Relaxed structures: P6/mmm TaB2(10-12) on Im-3m Fe(100)

2 cells of TaB2(10-12) on 5 of Fe(100), with [10-1-1] along [02-1]; the film is strained by +3.6% and +1.6% in the plane and −1.0% along its normal. The learned potential PET-MAD placed the film on the substrate, for up to three pairs of terminations. DFT then relaxed up to 6 Å on each side of the interface, with the rest of the substrate held and the rest of the film rigid, and the same atoms of each slab alone.

The strained slab of P6/mmm TaB2(10-12) alone (32 B and 16 Ta atoms), relaxed in r2SCAN+rVV10:
48
Lattice="2.855 5.7099 0 -5.7099 2.855 0 0 0 24" pbc="T T F"
B -0.791 4.032 6.859
B -3.646 5.459 6.859
B 0.285 2.614 7.129
B -2.571 4.041 7.129
Ta 1.309 4.663 7.7
Ta -1.546 6.09 7.7
B -0.432 1.18 7.938
B -3.287 2.608 7.938
B -2.2 1.214 8.382
B -5.055 2.641 8.381
Ta -1.142 3.33 9.046
Ta -3.997 4.757 9.046
B -0.043 5.528 9.432
B -2.898 6.956 9.432
B 1.023 4.091 9.895
B -1.832 5.518 9.895
Ta -0.754 0.538 10.385
Ta -3.609 1.966 10.385
B 0.328 2.701 10.845
B -2.527 4.129 10.845
B -1.455 2.704 11.3
B -4.31 4.132 11.3
Ta -0.373 4.867 11.748
Ta -3.228 6.294 11.748
B -2.149 1.318 12.216
B -5.004 2.746 12.216
B 1.788 5.622 12.675
B -1.066 7.05 12.675
Ta 0.016 2.076 13.151
Ta -2.839 3.503 13.151
B 1.097 4.24 13.607
B -1.758 5.667 13.607
B -0.683 4.248 14.054
B -3.538 5.675 14.054
Ta 0.392 6.396 14.495
Ta -2.463 7.823 14.495
B -1.381 2.853 14.977
B -4.236 4.28 14.977
B -0.311 1.424 15.419
B -3.166 2.852 15.419
Ta 0.777 3.601 15.87
Ta -2.078 5.029 15.87
B 1.796 5.637 16.726
B -1.059 7.064 16.726
B 0.073 5.759 16.773
B -2.782 7.186 16.773
Ta -1.735 2.15 17.099
Ta -4.59 3.577 17.099

The strained slab of P6/mmm TaB2(10-12) alone (32 B and 16 Ta atoms), relaxed in r2SCAN+rVV10:
48
Lattice="2.855 5.7099 0 -5.7099 2.855 0 0 0 24" pbc="T T F"
Ta 1.416 5.204 6.933
Ta -1.439 6.631 6.933
B -2.09 1.76 7.037
B -4.945 3.187 7.037
B -0.406 1.56 7.188
B -3.261 2.987 7.188
Ta -1.134 3.673 8.13
Ta -3.989 5.101 8.13
B -0.069 5.804 8.592
B -2.924 7.232 8.592
B 1.01 4.394 9.028
B -1.845 5.821 9.028
Ta -0.764 0.846 9.509
Ta -3.619 2.274 9.509
B 0.312 2.998 9.925
B -2.542 4.425 9.925
B -1.464 3.013 10.371
B -4.319 4.441 10.371
Ta -0.379 5.183 10.869
Ta -3.234 6.611 10.869
B -2.154 1.634 11.321
B -5.009 3.062 11.321
B 1.784 5.941 11.796
B -1.071 7.369 11.796
Ta 0.006 2.385 12.251
Ta -2.849 3.813 12.251
B 1.089 4.55 12.696
B -1.767 5.977 12.696
B -0.688 4.565 13.151
B -3.543 5.992 13.151
Ta 0.386 6.71 13.645
Ta -2.469 8.137 13.645
B -1.391 3.161 14.074
B -4.246 4.589 14.074
B -0.326 1.72 14.534
B -3.181 3.148 14.534
Ta 0.778 3.926 14.948
Ta -2.077 5.354 14.948
B 1.841 6.053 15.635
B -1.014 7.48 15.635
B 0.074 6.085 16.079
B -2.781 7.513 16.079
Ta -1.666 2.608 16.299
Ta -4.521 4.035 16.299
B -0.645 4.648 16.847
B -3.5 6.076 16.847
B 0.426 3.219 17.098
B -2.429 4.647 17.098
